Relaxed structures from a DFT study of these cases:
- the C-C pair (interstitial C) in Cu (Fm-3m); 108-site supercell
- interstitial C in Cu (Fm-3m); 108-site supercell

They can include metastable forms, forms that only their symmetry keeps from distorting, and reference structures, such as a clean host or a free molecule. Many lattices were held, and may come from another functional. Learned potentials proposed many of the starting structures, and made any amorphous part.

A supercell with interstitial C and interstitial C (2 C and 108 Cu atoms), relaxed in r2SCAN:
110
Lattice="0 0 10.7158 10.7158 0 0 0 10.7158 0" pbc="T T T"
Cu 6.957 3.572 0.026
Cu 0.014 1.659 1.8
Cu 3.601 1.742 1.796
Cu 7.102 1.748 1.814
Cu 1.973 3.572 1.76
Cu 5.306 3.572 1.821
Cu 3.601 5.402 1.796
Cu 7.102 5.396 1.814
Cu 0.014 5.485 1.8
Cu 1.812 7.177 1.789
Cu 5.352 7.168 1.795
Cu 8.911 7.189 1.804
Cu 0.011 8.93 1.797
Cu 3.582 8.93 1.793
Cu 7.123 8.93 1.8
Cu 1.812 10.683 1.789
Cu 5.352 10.692 1.795
Cu 8.911 10.671 1.804
C 0.106 3.572 1.892
Cu 8.856 3.572 1.859
Cu 8.902 1.748 3.614
Cu 1.807 1.765 3.593
Cu 5.349 1.764 3.594
Cu 3.593 3.572 3.607
Cu 7.107 3.572 3.609
Cu 1.807 5.379 3.593
Cu 5.349 5.38 3.594
Cu 8.902 5.396 3.614
Cu 0.003 7.177 3.598
Cu 3.574 7.159 3.584
Cu 7.128 7.163 3.588
Cu 1.801 8.93 3.587
Cu 5.348 8.93 3.589
Cu 8.915 8.93 3.593
Cu 0.003 10.683 3.598
Cu 3.574 10.701 3.584
Cu 7.128 10.696 3.588
Cu 10.69 3.572 3.759
Cu 0.01 1.742 5.387
Cu 3.578 1.771 5.364
Cu 7.121 1.764 5.367
Cu 1.821 3.572 5.379
Cu 5.347 3.572 5.369
Cu 8.895 3.572 5.41
Cu 0.01 5.402 5.387
Cu 3.578 5.373 5.364
Cu 7.121 5.38 5.367
Cu 1.798 7.159 5.36
Cu 5.349 7.157 5.367
Cu 8.921 7.168 5.364
Cu 0.007 8.93 5.368
Cu 3.577 8.93 5.363
Cu 7.127 8.93 5.368
Cu 1.798 10.701 5.36
Cu 5.349 10.702 5.367
Cu 8.921 10.692 5.364
Cu 8.92 1.742 7.115
Cu 1.808 1.764 7.135
Cu 5.351 1.771 7.137
Cu 0.035 3.572 7.092
Cu 3.583 3.572 7.133
Cu 7.109 3.572 7.123
Cu 1.808 5.38 7.135
Cu 5.351 5.373 7.137
Cu 8.92 5.402 7.115
Cu 0.009 7.168 7.138
Cu 3.581 7.157 7.135
Cu 7.132 7.159 7.141
Cu 1.803 8.93 7.134
Cu 5.353 8.93 7.139
Cu 8.923 8.93 7.133
Cu 0.009 10.692 7.138
Cu 3.581 10.702 7.135
Cu 7.132 10.701 7.141
Cu 8.956 3.572 8.743
Cu 0.028 1.748 8.888
Cu 3.581 1.764 8.907
Cu 7.123 1.765 8.909
Cu 1.823 3.572 8.893
Cu 5.337 3.572 8.895
Cu 0.028 5.396 8.888
Cu 3.581 5.38 8.907
Cu 7.123 5.379 8.909
Cu 1.802 7.163 8.914
Cu 5.355 7.159 8.918
Cu 8.926 7.177 8.904
Cu 0.015 8.93 8.909
Cu 3.582 8.93 8.913
Cu 7.129 8.93 8.915
Cu 1.802 10.696 8.914
Cu 5.355 10.701 8.918
Cu 8.926 10.683 8.904
Cu 0.073 3.572 10.642
C 8.823 3.572 10.609
Cu 1.828 1.748 10.688
Cu 5.329 1.742 10.706
Cu 8.916 1.659 10.702
Cu 3.624 3.572 10.681
Cu 1.828 5.396 10.688
Cu 5.329 5.402 10.706
Cu 8.916 5.485 10.702
Cu 0.018 7.189 10.697
Cu 3.578 7.168 10.707
Cu 7.118 7.177 10.712
Cu 1.807 8.93 10.701
Cu 5.347 8.93 10.709
Cu 8.919 8.93 10.705
Cu 0.018 10.671 10.697
Cu 3.578 10.692 10.707
Cu 7.118 10.683 10.712

A supercell with interstitial C and interstitial C (2 C and 108 Cu atoms), relaxed in r2SCAN:
110
Lattice="0 0 10.7158 10.7158 0 0 0 10.7158 0" pbc="T T T"
Cu 1.864 0 1.786
Cu 5.358 0 1.786
Cu 8.851 0 1.786
Cu 0 1.579 1.786
Cu 3.615 1.773 1.786
Cu 7.101 1.773 1.786
C 0 3.464 1.786
Cu 1.912 3.55 1.786
Cu 5.358 3.566 1.786
Cu 8.804 3.55 1.786
Cu 0 5.358 1.786
Cu 3.619 5.358 1.786
Cu 7.097 5.358 1.786
Cu 5.358 7.15 1.786
Cu 1.912 7.166 1.786
Cu 8.804 7.166 1.786
C 0 7.252 1.786
Cu 3.615 8.943 1.786
Cu 7.101 8.943 1.786
Cu 0 9.137 1.786
Cu 3.596 0 3.591
Cu 7.12 0 3.591
Cu 1.822 1.763 3.608
Cu 5.358 1.779 3.594
Cu 8.894 1.763 3.608
Cu 3.602 3.567 3.597
Cu 7.114 3.567 3.597
Cu 1.827 5.358 3.613
Cu 5.358 5.358 3.596
Cu 8.889 5.358 3.613
Cu 3.602 7.149 3.597
Cu 7.114 7.149 3.597
Cu 5.358 8.937 3.594
Cu 1.822 8.953 3.608
Cu 8.894 8.953 3.608
Cu 0 0 3.65
Cu 0 3.55 3.697
Cu 0 7.166 3.697
Cu 1.805 0 5.382
Cu 5.358 0 5.374
Cu 8.911 0 5.382
Cu 0 1.773 5.401
Cu 3.588 1.784 5.374
Cu 7.128 1.784 5.374
Cu 1.811 3.567 5.388
Cu 5.358 3.568 5.374
Cu 8.904 3.567 5.388
Cu 0 5.358 5.405
Cu 3.589 5.358 5.375
Cu 7.127 5.358 5.375
Cu 1.811 7.149 5.388
Cu 5.358 7.148 5.374
Cu 8.904 7.149 5.388
Cu 0 8.943 5.401
Cu 3.588 8.931 5.374
Cu 7.128 8.931 5.374
Cu 0 0 7.144
Cu 3.588 0 7.144
Cu 7.128 0 7.144
Cu 1.808 1.779 7.144
Cu 5.358 1.78 7.144
Cu 8.908 1.779 7.144
Cu 0 3.566 7.144
Cu 3.588 3.568 7.144
Cu 7.128 3.568 7.144
Cu 1.81 5.358 7.144
Cu 5.358 5.358 7.144
Cu 8.906 5.358 7.144
Cu 0 7.15 7.144
Cu 3.588 7.148 7.144
Cu 7.128 7.148 7.144
Cu 1.808 8.937 7.144
Cu 5.358 8.936 7.144
Cu 8.908 8.937 7.144
Cu 1.805 0 8.906
Cu 5.358 0 8.914
Cu 8.911 0 8.906
Cu 0 1.773 8.887
Cu 3.588 1.784 8.914
Cu 7.128 1.784 8.914
Cu 1.811 3.567 8.9
Cu 5.358 3.568 8.914
Cu 8.904 3.567 8.9
Cu 0 5.358 8.883
Cu 3.589 5.358 8.913
Cu 7.127 5.358 8.913
Cu 1.811 7.149 8.9
Cu 5.358 7.148 8.914
Cu 8.904 7.149 8.9
Cu 0 8.943 8.887
Cu 3.588 8.931 8.914
Cu 7.128 8.931 8.914
Cu 0 0 10.637
Cu 0 3.55 10.59
Cu 0 7.166 10.59
Cu 3.596 0 10.697
Cu 7.12 0 10.697
Cu 1.822 1.763 10.68
Cu 5.358 1.779 10.694
Cu 8.894 1.763 10.68
Cu 3.602 3.567 10.69
Cu 7.114 3.567 10.69
Cu 1.827 5.358 10.675
Cu 5.358 5.358 10.692
Cu 8.889 5.358 10.675
Cu 3.602 7.149 10.69
Cu 7.114 7.149 10.69
Cu 5.358 8.937 10.694
Cu 1.822 8.953 10.68
Cu 8.894 8.953 10.68

A supercell with interstitial C and interstitial C (2 C and 108 Cu atoms), relaxed in r2SCAN:
110
Lattice="0 0 10.7158 10.7158 0 0 0 10.7158 0" pbc="T T T"
Cu 1.806 10.683 1.664
Cu 10.691 1.671 1.761
Cu 3.618 1.789 1.761
Cu 7.12 1.779 1.774
C 0.001 3.578 1.787
Cu 1.908 3.605 1.765
Cu 5.367 3.581 1.78
Cu 8.81 3.583 1.785
Cu 3.613 5.381 1.771
Cu 7.118 5.378 1.779
Cu 10.704 5.483 1.774
Cu 1.81 7.144 1.762
Cu 5.367 7.147 1.779
Cu 8.896 7.161 1.777
Cu 3.605 8.907 1.762
Cu 7.131 8.919 1.772
Cu 10.691 8.898 1.761
Cu 5.382 10.706 1.766
Cu 8.886 10.686 1.767
Cu 5.382 1.793 3.584
Cu 8.884 1.783 3.596
Cu 1.811 1.901 3.597
Cu 3.616 3.601 3.591
Cu 7.12 3.582 3.592
Cu 1.811 5.39 3.597
Cu 5.371 5.369 3.586
Cu 8.896 5.38 3.596
Cu 3.606 7.127 3.581
Cu 7.134 7.141 3.579
Cu 10.692 7.144 3.596
Cu 1.798 8.805 3.584
Cu 5.384 8.91 3.579
Cu 8.889 8.906 3.587
C 1.785 10.71 3.571
Cu 3.692 10.705 3.573
Cu 7.135 10.707 3.578
Cu 10.593 10.683 3.592
Cu 10.695 3.605 3.694
Cu 3.6 1.8 5.386
Cu 7.135 1.791 5.378
Cu 10.691 1.789 5.404
Cu 1.805 3.601 5.402
Cu 5.366 3.577 5.374
Cu 8.901 3.58 5.39
Cu 3.595 5.364 5.381
Cu 7.135 5.362 5.376
Cu 10.701 5.381 5.398
Cu 1.795 7.127 5.392
Cu 5.367 7.142 5.372
Cu 8.911 7.144 5.376
Cu 3.599 8.912 5.385
Cu 7.134 8.919 5.377
Cu 10.692 8.907 5.391
Cu 5.379 10.71 5.382
Cu 8.898 10.707 5.387
Cu 1.787 10.705 5.478
Cu 1.798 1.793 7.168
Cu 5.365 1.784 7.151
Cu 8.909 1.781 7.153
Cu 3.588 3.577 7.152
Cu 7.134 3.577 7.152
Cu 10.709 3.581 7.153
Cu 1.8 5.369 7.157
Cu 5.365 5.363 7.151
Cu 8.91 5.369 7.153
Cu 3.586 7.142 7.153
Cu 7.136 7.144 7.151
Cu 10.709 7.147 7.153
Cu 1.793 8.91 7.17
Cu 5.365 8.925 7.151
Cu 8.912 8.926 7.152
Cu 3.596 10.71 7.165
Cu 7.136 10.711 7.154
Cu 10.696 10.706 7.167
Cu 3.592 1.791 8.921
Cu 7.137 1.788 8.923
Cu 10.704 1.779 8.906
Cu 1.806 3.582 8.906
Cu 5.366 3.577 8.92
Cu 8.906 3.578 8.908
Cu 3.59 5.362 8.921
Cu 7.136 5.362 8.922
Cu 10.709 5.378 8.904
Cu 1.793 7.141 8.92
Cu 5.365 7.144 8.922
Cu 8.915 7.145 8.921
Cu 3.591 8.919 8.92
Cu 7.137 8.924 8.922
Cu 10.702 8.919 8.916
Cu 1.792 10.707 8.921
Cu 5.368 10.711 8.922
Cu 8.913 10.71 8.922
Cu -0.001 3.583 10.596
Cu 1.81 1.783 10.67
Cu 5.367 1.781 10.695
Cu 8.902 1.772 10.688
Cu 3.604 3.58 10.687
Cu 7.123 3.578 10.692
Cu 1.81 5.38 10.682
Cu 5.367 5.369 10.696
Cu 8.902 5.376 10.688
Cu 3.59 7.144 10.697
Cu 7.135 7.145 10.701
Cu 10.706 7.161 10.682
Cu 1.801 8.906 10.675
Cu 5.366 8.926 10.698
Cu 8.907 8.924 10.693
Cu 3.601 10.707 10.684
Cu 7.136 10.71 10.699
Cu 10.697 10.686 10.672

A supercell with interstitial C and interstitial C (2 C and 108 Cu atoms), relaxed in r2SCAN:
110
Lattice="0 0 10.7158 10.7158 0 0 0 10.7158 0" pbc="T T T"
Cu 1.841 1.763 0.023
Cu 5.302 1.763 0.023
Cu 0.125 3.59 0.018
Cu 3.572 3.581 0.009
Cu 7.019 3.59 0.018
Cu 1.813 5.382 0.001
Cu 5.331 5.382 0.001
Cu 3.572 7.143 0.005
Cu 1.809 8.892 0.01
Cu 5.334 8.892 0.01
Cu 8.93 8.946 0.015
Cu 0.095 10.639 0.043
Cu 7.049 10.639 0.043
Cu 3.572 10.681 0.016
Cu 8.93 1.384 0.402
Cu 3.572 1.77 1.82
Cu 8.93 3.528 1.752
Cu 1.813 3.573 1.81
Cu 5.331 3.573 1.81
Cu 0.01 5.365 1.793
Cu 3.572 5.367 1.795
Cu 7.134 5.365 1.793
Cu 1.795 7.133 1.792
Cu 5.348 7.133 1.792
Cu 8.93 7.128 1.776
Cu 0.031 8.888 1.812
Cu 3.572 8.906 1.805
Cu 7.113 8.888 1.812
Cu 1.821 10.683 1.819
Cu 5.323 10.683 1.819
Cu 0.095 1.743 1.863
Cu 7.049 1.743 1.863
Cu 8.93 10.529 1.973
Cu 1.809 1.776 3.61
Cu 5.334 1.776 3.61
Cu 8.93 1.771 3.556
Cu 3.572 3.577 3.571
Cu 7.148 3.57 3.566
Cu 10.711 3.57 3.566
Cu 8.93 5.348 3.556
Cu 1.795 5.364 3.561
Cu 5.348 5.364 3.561
Cu 0.013 7.14 3.568
Cu 3.572 7.145 3.573
Cu 7.131 7.14 3.568
Cu 1.8 8.915 3.586
Cu 5.344 8.915 3.586
Cu 8.93 8.878 3.623
Cu 0.031 10.69 3.614
Cu 3.572 10.697 3.596
Cu 7.113 10.69 3.614
Cu 1.809 3.582 5.32
Cu 5.334 3.582 5.32
Cu 0.031 5.384 5.316
Cu 3.572 5.376 5.334
Cu 7.113 5.384 5.316
Cu 1.8 7.158 5.344
Cu 5.344 7.158 5.344
Cu 8.93 7.195 5.306
Cu 8.93 0.01 5.374
Cu 3.572 1.781 5.359
Cu 7.148 1.788 5.364
Cu 10.711 1.788 5.364
Cu 8.93 3.587 5.374
Cu 0.013 8.934 5.362
Cu 3.572 8.929 5.357
Cu 7.131 8.934 5.362
Cu 1.795 10.71 5.368
Cu 5.348 10.71 5.368
Cu 8.93 5.545 6.957
Cu 1.813 1.784 7.12
Cu 5.331 1.784 7.12
Cu 0.095 3.615 7.067
Cu 3.572 3.588 7.11
Cu 7.049 3.615 7.067
Cu 1.821 5.391 7.111
Cu 5.323 5.391 7.111
Cu 0.031 7.186 7.118
Cu 3.572 7.168 7.125
Cu 7.113 7.186 7.118
Cu 1.795 8.94 7.138
Cu 5.348 8.94 7.138
Cu 0.01 10.709 7.137
Cu 3.572 10.707 7.135
Cu 7.134 10.709 7.137
Cu 8.93 1.83 7.178
Cu 8.93 8.946 7.154
Cu 8.93 3.974 8.527
Cu 0.125 1.768 8.911
Cu 3.572 1.777 8.921
Cu 7.019 1.768 8.911
Cu 1.841 3.595 8.907
Cu 5.302 3.595 8.907
Cu 0.095 5.435 8.887
Cu 3.572 5.392 8.914
Cu 7.049 5.435 8.887
Cu 8.93 7.128 8.915
Cu 1.809 7.182 8.92
Cu 5.334 7.182 8.92
Cu 3.572 8.931 8.925
Cu 7.148 8.936 8.931
Cu 10.711 8.936 8.931
Cu 1.813 10.692 8.928
Cu 5.331 10.692 8.928
Cu 8.93 0.034 8.974
C 8.93 2.179 9.323
C 8.93 3.179 10.323
Cu 8.93 5.324 10.672
Cu 7.148 7.138 10.714
Cu 10.711 7.138 10.714

A supercell with interstitial C and interstitial C (2 C and 108 Cu atoms), relaxed in r2SCAN:
110
Lattice="0 0 10.7158 10.7158 0 0 0 10.7158 0" pbc="T T T"
Cu 2.133 3.405 1.619
Cu 10.549 5.705 1.619
Cu 3.675 1.678 1.778
Cu 10.71 1.701 1.78
Cu 7.126 1.769 1.781
Cu 5.352 3.564 1.778
Cu 8.845 3.566 1.78
Cu 3.625 5.388 1.764
Cu 7.129 5.372 1.778
Cu 1.816 7.197 1.764
Cu 5.37 7.163 1.781
Cu 8.822 7.247 1.778
Cu 3.591 8.942 1.781
Cu 10.708 8.924 1.778
Cu 7.115 8.957 1.781
Cu 1.8 10.7 1.778
Cu 5.385 10.687 1.781
Cu 8.913 10.698 1.781
C 0.101 3.673 1.887
C 0.877 4.449 2.663
Cu 1.821 1.725 3.607
Cu 8.861 1.717 3.611
Cu 5.371 1.762 3.59
Cu 3.625 3.55 3.602
Cu 7.129 3.564 3.586
Cu 5.353 5.367 3.581
Cu 8.869 5.393 3.607
Cu 3.619 7.191 3.585
Cu 7.116 7.162 3.587
Cu 10.694 7.197 3.602
Cu 1.795 8.925 3.581
Cu 5.365 8.937 3.583
Cu 8.906 8.943 3.59
Cu 3.59 10.688 3.587
Cu 7.124 10.696 3.585
Cu 10.708 10.7 3.586
Cu 1.924 5.496 3.71
Cu 10.549 3.405 3.919
Cu 3.586 1.771 5.371
Cu 7.118 1.762 5.382
Cu 1.816 3.55 5.411
Cu 5.37 3.567 5.377
Cu 3.619 5.371 5.405
Cu 7.116 5.373 5.376
Cu 10.694 5.388 5.411
Cu 1.799 7.191 5.405
Cu 5.364 7.16 5.374
Cu 8.915 7.157 5.371
Cu 3.588 8.936 5.374
Cu 7.132 8.929 5.372
Cu 10.711 8.942 5.377
Cu 1.801 10.688 5.376
Cu 5.357 10.704 5.372
Cu 8.906 10.69 5.382
Cu 10.708 1.678 5.461
Cu 8.822 3.564 5.461
Cu 5.359 1.77 7.145
Cu 10.708 3.564 7.138
Cu 1.795 5.367 7.139
Cu 7.132 7.158 7.143
Cu 5.361 8.933 7.147
Cu 8.914 8.931 7.145
Cu 3.586 10.704 7.143
Cu 7.131 10.703 7.149
Cu 1.804 1.762 7.157
Cu 8.902 1.758 7.165
Cu 3.591 3.567 7.156
Cu 7.115 3.567 7.171
Cu 5.365 5.369 7.151
Cu 8.906 5.376 7.157
Cu 3.588 7.16 7.15
Cu 10.711 7.163 7.156
Cu 1.797 8.937 7.151
Cu 10.711 10.687 7.171
Cu 3.596 1.762 8.904
Cu 7.136 1.772 8.921
Cu 10.711 1.769 8.912
Cu 1.8 3.564 8.915
Cu 5.385 3.567 8.901
Cu 8.913 3.567 8.912
Cu 3.59 5.373 8.902
Cu 7.124 5.37 8.91
Cu 10.708 5.372 8.915
Cu 1.801 7.162 8.902
Cu 5.357 7.158 8.918
Cu 8.906 7.168 8.904
Cu 3.586 8.929 8.918
Cu 7.131 8.935 8.917
Cu 10.711 8.957 8.901
Cu 1.799 10.696 8.91
Cu 5.363 10.703 8.917
Cu 8.916 10.707 8.921
Cu 1.825 1.717 10.647
Cu 3.675 3.564 10.608
Cu 10.71 3.566 10.631
Cu 8.861 5.397 10.647
Cu 10.708 7.247 10.608
Cu 5.379 1.758 10.688
Cu 8.9 1.756 10.686
Cu 7.126 3.567 10.698
Cu 1.821 5.393 10.655
Cu 5.371 5.376 10.692
Cu 3.586 7.157 10.701
Cu 7.118 7.168 10.692
Cu 1.804 8.943 10.692
Cu 5.359 8.931 10.7
Cu 8.902 8.951 10.688
Cu 3.596 10.69 10.692
Cu 7.136 10.707 10.701
Cu 10.711 10.698 10.698
